Relaxed structures from a DFT study of Mn on Zr's site in free-standing monolayer 1T-ZrS2

They can include metastable forms and reference structures, such as a clean host or a free molecule. Learned potentials proposed many of the starting structures, and made any amorphous part.

A slab (MnS72Zr35, charge -2, net moment 5 μB), relaxed in HSE06:
108
Lattice="22.0655 0 0 -11.0328 19.1093 0 0 0 19" pbc="T T F"
S 1.893 1.094 8.044
S 20.173 1.093 8.045
S 7.358 4.248 8.037
S 11.032 4.243 8.034
S 14.707 4.248 8.035
S 9.19 7.433 8.034
S 12.874 7.433 8.033
S 11.032 10.612 8.034
S 11.032 16.926 8.044
S 5.531 1.054 8.059
S 9.198 1.05 8.059
S 12.866 1.05 8.058
S 16.534 1.054 8.056
S 0 4.267 8.069
S 3.677 4.264 8.059
S 18.388 4.264 8.057
S -1.827 7.442 8.086
S 1.827 7.442 8.088
S 5.508 7.441 8.06
S 16.557 7.441 8.057
S -3.665 10.623 8.085
S 0 10.621 8.101
S 3.665 10.623 8.086
S 7.342 10.618 8.058
S 14.723 10.618 8.056
S -5.501 13.806 8.085
S -1.835 13.799 8.1
S 1.835 13.799 8.101
S 5.501 13.807 8.085
S 9.179 13.792 8.055
S 12.886 13.793 8.055
S -7.338 16.976 8.067
S -3.674 16.971 8.086
S 0 16.973 8.085
S 3.675 16.971 8.085
S 7.339 16.977 8.066
Mn 0 0 9.5
Zr 3.585 0.001 9.5
Zr 7.32 0 9.501
Zr 11.033 0 9.501
Zr 14.745 0.001 9.499
Zr 18.48 -0.001 9.5
Zr -1.792 3.104 9.501
Zr 1.793 3.105 9.501
Zr 5.491 3.17 9.46
Zr 9.186 3.177 9.47
Zr 12.88 3.178 9.468
Zr 16.576 3.17 9.458
Zr -3.66 6.34 9.5
Zr -0.001 6.339 9.543
Zr 3.659 6.34 9.503
Zr 7.344 6.367 9.47
Zr 11.033 6.37 9.462
Zr 14.721 6.366 9.467
Zr -1.841 9.544 9.532
Zr 1.84 9.544 9.534
Zr -5.516 9.555 9.499
Zr 5.516 9.555 9.501
Zr 9.192 9.566 9.467
Zr 12.874 9.566 9.466
Zr -3.688 12.743 9.531
Zr 0 12.74 9.539
Zr 3.688 12.743 9.532
Zr -7.373 12.77 9.498
Zr 7.373 12.769 9.498
Zr 11.033 12.771 9.457
Zr -5.544 15.94 9.541
Zr -1.848 15.932 9.532
Zr 1.847 15.933 9.532
Zr 5.541 15.939 9.542
Zr -9.241 16.005 9.498
Zr 9.239 16.005 9.5
S 3.693 2.132 10.935
S 7.358 2.139 10.916
S 11.033 2.137 10.916
S 14.707 2.139 10.914
S 18.371 2.134 10.933
S -1.854 5.317 10.944
S 1.853 5.318 10.946
S 5.531 5.303 10.916
S 9.198 5.311 10.9
S 12.868 5.311 10.9
S 16.534 5.304 10.914
S -3.691 8.492 10.942
S 3.69 8.492 10.944
S 7.368 8.487 10.916
S 11.033 8.489 10.899
S 14.698 8.487 10.914
S -5.525 11.668 10.941
S 5.525 11.669 10.942
S 9.206 11.668 10.913
S 12.86 11.667 10.913
S -7.355 14.845 10.942
S 7.356 14.845 10.942
S 11.034 14.843 10.931
S -5.501 18.055 10.944
S -1.834 18.059 10.943
S 1.834 18.06 10.942
S 5.501 18.057 10.942
S 0 2.184 10.956
S -0.001 8.498 10.966
S -1.842 11.677 10.966
S 1.842 11.677 10.967
S -3.675 14.861 10.964
S 0 14.867 10.966
S 3.675 14.862 10.965
S -9.141 18.017 10.955
S 9.139 18.016 10.956

A slab (MnS72Zr35, charge +2, net moment 3 μB), relaxed in rev-vdW-DF2:
108
Lattice="21.9866 0 0 -10.9933 19.041 0 0 0 19" pbc="T T F"
S 5.546 1.091 7.937
S 3.718 4.257 7.936
S 18.184 4.314 7.949
S 7.329 16.926 7.927
S 1.69 0.976 7.975
S 20.306 1.031 8.016
S 9.156 1.062 8.043
S 12.818 1.086 8.049
S 16.472 1.107 8.008
S -0.002 4.186 7.999
S 7.401 4.273 8.01
S 1.826 7.387 8.037
S 5.499 7.399 8.042
S 3.658 10.566 8.035
S 7.35 10.558 8.049
S 12.828 13.591 7.951
S 1.816 13.743 8.032
S 5.495 13.745 7.999
S 9.195 13.71 8.008
S -7.37 16.946 8.002
S -3.684 16.929 8.038
S -0.014 16.926 8.035
S 3.657 16.927 7.999
S 11.047 17.067 8.015
S 11.024 4.261 8.091
S 14.654 4.265 8.124
S -1.869 7.391 8.087
S 9.202 7.417 8.092
S -3.695 10.561 8.107
S -0.013 10.57 8.052
S 11.021 10.559 8.125
S -5.528 13.727 8.088
S -1.846 13.745 8.052
S 12.842 7.414 8.166
S 16.472 7.405 8.151
S 14.648 10.564 8.151
Zr 19.936 3.274 9.178
Zr 12.803 15.627 9.181
Zr 3.726 0.093 9.273
Zr 1.943 3.182 9.272
Mn 10.927 19.003 9.282
Zr 18.344 0.001 9.36
Zr 5.554 3.207 9.415
Zr 7.313 12.715 9.445
Zr 5.506 15.873 9.432
Zr 9.173 15.887 9.358
Zr 3.674 19.017 9.444
Zr 9.175 3.179 9.505
Zr 12.799 3.171 9.547
Zr 0.005 6.326 9.48
Zr 3.679 6.382 9.501
Zr 7.341 6.356 9.504
Zr -1.814 9.528 9.509
Zr 1.827 9.516 9.485
Zr 5.501 9.539 9.482
Zr 9.146 9.498 9.548
Zr -3.649 12.706 9.509
Zr 0.005 12.697 9.514
Zr 3.659 12.696 9.473
Zr -5.513 15.883 9.481
Zr -1.839 15.866 9.486
Zr 1.831 15.862 9.473
Zr -3.628 19.037 9.502
Zr 0.017 19.036 9.482
Zr 16.405 3.152 9.575
Zr 10.998 6.349 9.595
Zr 14.642 6.345 9.638
Zr -3.686 6.412 9.608
Zr 12.815 9.508 9.638
Zr 16.484 9.517 9.593
Zr -7.283 12.643 9.61
Zr 10.932 12.632 9.577
S 9.287 18.055 10.718
S 3.722 2.15 10.798
S 18.425 2.124 10.828
S 11.051 14.895 10.83
S 7.313 2.122 10.918
S -1.818 5.136 10.872
S 1.826 5.166 10.869
S 5.494 5.273 10.917
S 0.011 8.419 10.943
S 3.659 8.447 10.944
S 1.842 11.629 10.939
S 5.502 11.652 10.922
S -3.697 14.84 10.944
S -0.002 14.822 10.939
S 3.691 14.825 10.903
S -7.454 14.898 10.875
S 7.377 14.86 10.866
S -5.607 18.04 10.871
S -1.849 17.986 10.945
S 1.85 17.98 10.922
S 5.564 17.999 10.867
S 0.482 1.485 10.997
S 10.984 2.093 10.969
S 14.662 2.064 10.981
S 9.134 5.274 10.984
S 12.811 5.261 11.046
S 16.511 5.257 11.027
S -3.634 8.466 11.034
S 7.305 8.466 10.969
S 10.962 8.463 11.046
S -1.828 11.638 10.965
S -5.478 11.66 11.034
S 9.117 11.665 10.982
S 12.808 11.67 11.029
S -9.47 18.723 11.001
S 14.67 8.469 11.073

A slab (MnS72Zr35, charge +1, net moment 4 μB), relaxed in rev-vdW-DF2:
108
Lattice="21.9866 0 0 -10.9933 19.041 0 0 0 19" pbc="T T F"
S 1.877 1.084 7.842
S 5.628 1.105 7.928
S 3.771 4.322 7.929
S -0.037 4.198 8.041
S 7.45 4.302 8.043
S -7.377 16.91 8.041
S 20.207 1.006 8.113
S 9.186 1.062 8.114
S 18.178 4.296 8.055
S 1.823 7.403 8.11
S 5.513 7.425 8.115
S 3.656 10.58 8.145
S 12.809 13.595 8.056
S -3.671 16.919 8.11
S -0.003 16.916 8.144
S 7.319 16.919 8.147
S 10.974 16.996 8.113
S 12.826 1.079 8.159
S 16.485 1.073 8.175
S 11.048 4.266 8.169
S 14.665 4.255 8.224
S -1.873 7.392 8.172
S 9.218 7.435 8.17
S 16.479 7.4 8.238
S -3.693 10.562 8.195
S -0.014 10.575 8.153
S 7.348 10.568 8.16
S 11.018 10.573 8.225
S 14.648 10.572 8.239
S -5.529 13.723 8.172
S -1.842 13.742 8.153
S 1.817 13.743 8.164
S 9.172 13.74 8.176
S 5.48 13.757 8.151
S 3.661 16.909 8.15
S 12.852 7.42 8.251
Zr 3.717 0.131 9.189
Zr 1.972 3.153 9.19
Zr 19.943 3.236 9.261
Zr 12.773 15.653 9.263
Zr 5.567 3.214 9.383
Mn 10.85 18.958 9.361
Zr 7.354 0.004 9.563
Zr 9.18 3.177 9.564
Zr 12.802 3.169 9.644
Zr 0.018 6.304 9.555
Zr 3.68 6.367 9.563
Zr 7.342 6.362 9.564
Zr -1.814 9.519 9.601
Zr 1.828 9.505 9.582
Zr 5.499 9.536 9.582
Zr 9.146 9.502 9.645
Zr -3.657 12.711 9.601
Zr 0.001 12.695 9.628
Zr 3.656 12.689 9.616
Zr 7.313 12.72 9.574
Zr -5.525 15.905 9.554
Zr -1.848 15.871 9.582
Zr 1.823 15.863 9.616
Zr 5.495 15.867 9.624
Zr 9.154 15.918 9.629
Zr 0.015 19.035 9.581
Zr 3.679 19.014 9.573
Zr 7.369 19.009 9.629
Zr 16.41 3.135 9.686
Zr 14.651 6.343 9.724
Zr -3.673 6.397 9.701
Zr 11.002 6.352 9.673
Zr 12.819 9.517 9.724
Zr 16.485 9.518 9.673
Zr 10.92 12.644 9.687
Zr -7.29 12.662 9.702
S 3.739 2.158 10.762
S 1.852 5.133 10.885
S -5.621 18.078 10.884
S 0.521 1.502 10.973
S 7.303 2.143 10.953
S 18.428 2.165 10.977
S -1.802 5.132 10.953
S 5.507 5.253 10.954
S 9.137 5.275 11.05
S 0.009 8.402 11.029
S 3.66 8.431 11.028
S 5.492 11.628 11.048
S -3.712 14.848 11.029
S -7.45 14.914 10.954
S 11.089 14.877 10.978
S -1.862 17.995 11.027
S 1.823 17.983 11.047
S 9.143 17.973 11.033
S -9.431 18.74 10.973
S 10.975 2.105 11.057
S 14.649 2.077 11.1
S 12.812 5.269 11.133
S 16.512 5.267 11.125
S -3.637 8.463 11.12
S 7.31 8.452 11.058
S 10.97 8.461 11.134
S -1.843 11.63 11.062
S 1.824 11.609 11.056
S 9.123 11.648 11.101
S -5.482 11.659 11.12
S 12.818 11.665 11.126
S -0.027 14.816 11.056
S 3.655 14.804 11.063
S 7.327 14.803 11.058
S 5.49 17.985 11.058
S 14.674 8.472 11.158

A slab (MnS72Zr35, net moment 3 μB), relaxed in rev-vdW-DF2:
108
Lattice="21.9866 0 0 -10.9933 19.041 0 0 0 19" pbc="T T F"
S 5.463 1.043 8.04
S 9.152 1.046 8.045
S 12.835 1.046 8.045
S 16.524 1.042 8.04
S 3.635 4.21 8.04
S 7.321 4.227 8.032
S 10.994 4.226 8.031
S 14.666 4.226 8.031
S 18.353 4.21 8.039
S 5.483 7.403 8.044
S 9.157 7.408 8.031
S 12.83 7.408 8.03
S 16.505 7.403 8.044
S 7.324 10.593 8.045
S 10.994 10.588 8.032
S 14.664 10.593 8.045
S 9.166 13.789 8.041
S 12.822 13.789 8.041
S 1.687 0.974 8.11
S 20.3 0.974 8.109
S 0.001 4.225 8.051
S -1.823 7.399 8.062
S 1.824 7.399 8.062
S -3.658 10.582 8.062
S 0.001 10.578 8.068
S 3.659 10.582 8.062
S -5.497 13.763 8.063
S -1.832 13.753 8.069
S 1.833 13.753 8.069
S 5.498 13.763 8.063
S -7.334 16.928 8.052
S -3.674 16.921 8.063
S 0.001 16.919 8.063
S 3.675 16.921 8.064
S 7.335 16.928 8.052
S 10.994 17.093 8.111
Mn 0 0 9.499
Zr 3.616 0 9.498
Zr 7.312 0.001 9.5
Zr 10.994 0 9.5
Zr 14.676 0.001 9.501
Zr 18.371 0.001 9.498
Zr -1.807 3.13 9.499
Zr 1.807 3.133 9.499
Zr 5.479 3.164 9.478
Zr 9.156 3.172 9.481
Zr 12.831 3.171 9.482
Zr 16.507 3.165 9.476
Zr -3.655 6.332 9.498
Zr 0.001 6.328 9.52
Zr 3.657 6.333 9.498
Zr 7.325 6.343 9.481
Zr 10.994 6.347 9.477
Zr 14.663 6.344 9.481
Zr -5.496 9.52 9.499
Zr -1.831 9.515 9.518
Zr 1.832 9.515 9.517
Zr 5.497 9.521 9.5
Zr 9.163 9.526 9.482
Zr 12.825 9.527 9.481
Zr -7.337 12.709 9.5
Zr -3.669 12.698 9.518
Zr 0 12.694 9.523
Zr 3.669 12.697 9.518
Zr 7.338 12.709 9.499
Zr 10.993 12.714 9.479
Zr -9.186 15.909 9.5
Zr -5.514 15.879 9.521
Zr -1.838 15.87 9.519
Zr 1.837 15.87 9.519
Zr 5.512 15.877 9.521
Zr 9.183 15.91 9.501
S 0.001 1.949 10.888
S 3.659 2.112 10.946
S 7.319 2.121 10.936
S 10.994 2.123 10.938
S 14.669 2.121 10.936
S 18.329 2.112 10.946
S 5.496 5.279 10.936
S 9.161 5.289 10.931
S 12.827 5.289 10.931
S 16.492 5.278 10.935
S 7.335 8.459 10.937
S 10.994 8.463 10.931
S 14.653 8.459 10.937
S 9.17 11.643 10.937
S 12.817 11.642 10.937
S 10.994 14.817 10.947
S -9.306 18.068 10.887
S 9.306 18.068 10.888
S -1.828 5.252 10.957
S 1.829 5.253 10.958
S -3.67 8.448 10.954
S 3.67 8.448 10.954
S 0.001 8.453 10.967
S -5.511 11.638 10.955
S -1.836 11.634 10.969
S 1.837 11.634 10.969
S 5.512 11.639 10.955
S -7.359 14.832 10.959
S -3.672 14.815 10.968
S 0.001 14.815 10.97
S 3.673 14.815 10.968
S 7.36 14.832 10.959
S -5.531 17.999 10.959
S -1.842 17.996 10.955
S 1.842 17.995 10.955
S 5.532 17.999 10.959

A slab (MnS72Zr35, charge -1, net moment 4 μB), relaxed in rev-vdW-DF2:
108
Lattice="21.9866 0 0 -10.9933 19.041 0 0 0 19" pbc="T T F"
S 1.841 1.064 7.898
S 9.175 1.044 8.025
S 5.541 1.06 7.953
S -0.042 4.239 7.998
S 7.355 4.246 7.981
S 11.015 4.231 8.016
S 14.675 4.219 8.039
S 18.34 4.202 8.05
S 3.689 4.268 7.952
S 1.82 7.412 8.044
S 5.492 7.424 8.024
S 9.171 7.423 8.016
S 12.839 7.413 8.025
S 16.509 7.404 8.045
S 10.991 10.6 8.04
S 14.666 10.596 8.045
S -7.343 16.884 7.999
S -3.664 16.912 8.045
S 12.842 1.043 8.056
S 16.545 1.008 8.112
S -1.828 7.403 8.057
S -3.658 10.582 8.064
S -0.006 10.581 8.074
S 3.656 10.593 8.07
S 7.324 10.601 8.056
S -1.833 13.746 8.074
S -5.496 13.756 8.058
S 1.832 13.752 8.097
S 5.487 13.774 8.109
S 9.145 13.824 8.113
S 12.808 13.783 8.051
S 0.009 16.911 8.071
S 3.679 16.906 8.108
S 20.229 0.942 8.156
S 7.333 16.927 8.176
S 10.93 17.049 8.158
Zr 3.61 0.038 9.314
Zr 1.837 3.107 9.314
Zr 5.494 3.173 9.401
Zr 9.164 3.171 9.448
Zr 7.328 6.351 9.448
Mn -0.002 -0.001 9.502
Zr 10.994 0 9.501
Zr 14.68 0.003 9.524
Zr -1.776 3.076 9.501
Zr 12.839 3.172 9.489
Zr 16.52 3.153 9.49
Zr -3.642 6.309 9.5
Zr 0.004 6.308 9.51
Zr 3.651 6.33 9.477
Zr 14.675 6.344 9.476
Zr 11 6.35 9.464
Zr -5.496 9.52 9.5
Zr -1.837 9.504 9.525
Zr 1.827 9.508 9.513
Zr 5.497 9.52 9.501
Zr 9.167 9.533 9.489
Zr 12.831 9.537 9.477
Zr -7.35 12.732 9.501
Zr -3.681 12.698 9.525
Zr -0.006 12.691 9.538
Zr 7.343 12.71 9.524
Zr 10.99 12.732 9.492
Zr -5.528 15.891 9.511
Zr -1.846 15.869 9.514
Zr -9.218 15.964 9.502
Zr -3.686 19.038 9.478
Zr 3.666 12.69 9.554
Zr 1.829 15.87 9.554
Zr 5.498 15.868 9.601
Zr 9.154 15.934 9.687
Zr 7.383 19.004 9.686
S 0.064 1.993 10.844
S 3.661 2.113 10.825
S -9.237 18.101 10.844
S 7.315 2.136 10.894
S 10.985 2.131 10.932
S 1.848 5.217 10.889
S 5.507 5.268 10.893
S 9.162 5.29 10.905
S 12.827 5.296 10.927
S 16.49 5.285 10.943
S 3.67 8.441 10.946
S 7.338 8.447 10.931
S 10.999 8.46 10.928
S 14.652 8.459 10.937
S 12.822 11.638 10.944
S -5.552 18.034 10.89
S -1.849 17.999 10.946
S 14.658 2.13 10.957
S 18.338 2.157 11.002
S -1.815 5.259 10.95
S -3.673 8.446 10.956
S 0.002 8.441 10.962
S -5.515 11.637 10.957
S -1.846 11.628 10.977
S 1.822 11.618 10.985
S 5.501 11.617 10.977
S 9.173 11.629 10.958
S -7.347 14.84 10.952
S -3.682 14.822 10.963
S -0.021 14.81 10.986
S 3.639 14.795 11.021
S 7.305 14.773 11.049
S 11.037 14.802 11.004
S 1.818 17.997 10.977
S 5.453 17.981 11.049
S 9.152 17.979 11.102

A slab (MnS72Zr35, charge -2, net moment 5 μB), relaxed in rev-vdW-DF2:
108
Lattice="21.9866 0 0 -10.9933 19.041 0 0 0 19" pbc="T T F"
S 5.498 1.046 8.03
S 9.16 1.04 8.033
S 12.825 1.04 8.032
S 16.489 1.045 8.03
S 3.653 4.241 8.031
S 7.327 4.232 8.006
S 10.992 4.226 8.001
S 14.658 4.232 8.004
S 18.333 4.24 8.031
S 5.48 7.416 8.037
S 9.154 7.409 8.003
S 12.83 7.409 8.002
S 16.506 7.416 8.035
S 7.311 10.587 8.038
S 10.992 10.58 8.008
S 14.673 10.588 8.036
S 9.148 13.756 8.033
S 12.837 13.757 8.032
S 1.824 1.054 8.056
S 20.161 1.054 8.058
S -0.001 4.252 8.055
S -1.817 7.415 8.075
S 1.816 7.415 8.076
S -3.649 10.588 8.075
S 0 10.583 8.096
S 3.648 10.587 8.077
S -1.829 13.749 8.094
S 1.828 13.749 8.095
S -5.482 13.76 8.075
S 5.48 13.76 8.076
S -7.313 16.915 8.054
S -3.665 16.907 8.074
S -0.001 16.907 8.072
S 3.664 16.907 8.073
S 7.311 16.915 8.055
S 10.992 16.933 8.058
Zr 5.469 3.158 9.449
Zr 16.515 3.159 9.447
Zr 10.993 6.348 9.446
Mn -0.002 0.001 9.505
Zr 3.576 0 9.501
Zr 7.29 0.001 9.5
Zr 10.993 0 9.497
Zr 14.696 0 9.498
Zr 18.409 0.001 9.504
Zr -1.789 3.099 9.504
Zr 1.788 3.098 9.502
Zr 9.151 3.165 9.455
Zr 12.833 3.165 9.454
Zr -3.646 6.314 9.501
Zr 3.645 6.314 9.502
Zr 7.316 6.344 9.458
Zr 14.669 6.345 9.455
Zr -5.497 9.521 9.501
Zr -1.837 9.508 9.545
Zr 1.834 9.508 9.547
Zr 5.496 9.521 9.504
Zr 9.157 9.533 9.458
Zr 12.828 9.534 9.458
Zr -7.349 12.729 9.502
Zr -3.677 12.698 9.545
Zr 3.676 12.697 9.546
Zr 7.347 12.727 9.503
Zr 10.992 12.725 9.452
Zr -9.207 15.944 9.503
Zr -1.842 15.876 9.543
Zr 1.84 15.876 9.542
Zr 9.202 15.943 9.504
Zr 0 6.316 9.555
Zr -0.001 12.694 9.553
Zr -5.525 15.884 9.554
Zr 5.522 15.883 9.554
S 0 2.109 10.949
S 3.682 2.126 10.949
S 7.33 2.134 10.926
S 10.993 2.134 10.924
S 14.655 2.134 10.925
S 18.303 2.127 10.949
S 5.512 5.281 10.928
S 9.165 5.292 10.905
S 12.821 5.292 10.904
S 16.472 5.281 10.926
S 7.345 8.453 10.929
S 10.993 8.457 10.907
S 14.641 8.453 10.927
S 9.176 11.626 10.93
S 12.81 11.626 10.929
S -9.168 17.988 10.949
S -1.846 5.286 10.973
S 1.845 5.286 10.973
S -3.682 8.454 10.966
S -0.001 8.463 10.997
S 3.68 8.454 10.968
S -5.513 11.626 10.966
S -1.838 11.633 10.998
S 1.836 11.634 10.999
S 5.511 11.627 10.969
S -7.339 14.801 10.973
S -3.665 14.811 10.995
S 0 14.817 10.997
S 3.663 14.811 10.996
S 7.338 14.801 10.974
S 10.993 14.79 10.952
S -5.495 17.997 10.971
S -1.832 18.002 10.963
S 1.831 18.002 10.963
S 5.492 17.997 10.972
S 9.167 17.988 10.95
